Relaxed crystal structures

CuIr2S4 (Fd-3m), relaxed in r2SCAN:
{"group": "Fd-3m", "origin": 2, "cell": {"a": 9.856}, "sites": [["Cu", "8a", 0.125, 0.125, 0.125], ["Ir", "16d", 0.5, 0.5, 0.5], ["S", "32e", 0.2599, 0.2599, 0.2599]]}

LiCo2S4 (Fd-3m), relaxed in r2SCAN:
{"group": "Fd-3m", "origin": 2, "cell": {"a": 9.566}, "sites": [["Li", "8a", 0.125, 0.125, 0.125], ["Co", "16d", 0.5, 0.5, 0.5], ["S", "32e", 0.2651, 0.2651, 0.2651]]}

In3S4 (Fd-3m), relaxed in r2SCAN:
{"group": "Fd-3m", "origin": 2, "cell": {"a": 11.052}, "sites": [["In", "8a", 0.125, 0.125, 0.125], ["In", "16d", 0.5, 0.5, 0.5], ["S", "32e", 0.2585, 0.2585, 0.2585]]}

Ni3S4 (Fd-3m), relaxed in r2SCAN:
{"group": "Fd-3m", "origin": 2, "cell": {"a": 9.42}, "sites": [["Ni", "8a", 0.125, 0.125, 0.125], ["Ni", "16d", 0.5, 0.5, 0.5], ["S", "32e", 0.2582, 0.2582, 0.2582]]}

CuCo2S4 (Fd-3m), relaxed in r2SCAN:
{"group": "Fd-3m", "origin": 2, "cell": {"a": 9.428}, "sites": [["Cu", "8a", 0.125, 0.125, 0.125], ["Co", "16d", 0.5, 0.5, 0.5], ["S", "32e", 0.2621, 0.2621, 0.2621]]}

CuRh2S4 (Fd-3m), relaxed in r2SCAN:
{"group": "Fd-3m", "origin": 2, "cell": {"a": 9.804}, "sites": [["Cu", "8a", 0.125, 0.125, 0.125], ["Rh", "16d", 0.5, 0.5, 0.5], ["S", "32e", 0.2588, 0.2588, 0.2588]]}

NiRh2S4 (Fd-3m), relaxed in r2SCAN:
{"group": "Fd-3m", "origin": 2, "cell": {"a": 9.682}, "sites": [["Ni", "8a", 0.125, 0.125, 0.125], ["Rh", "16d", 0.5, 0.5, 0.5], ["S", "32e", 0.2554, 0.2554, 0.2554]]}

Ni2CoS4 (Fd-3m), relaxed in r2SCAN:
{"group": "Fd-3m", "origin": 2, "cell": {"a": 9.505}, "sites": [["Ni", "16c", 0, 0, 0], ["Co", "8b", 0.375, 0.375, 0.375], ["S", "32e", 0.242, 0.242, 0.242]]}
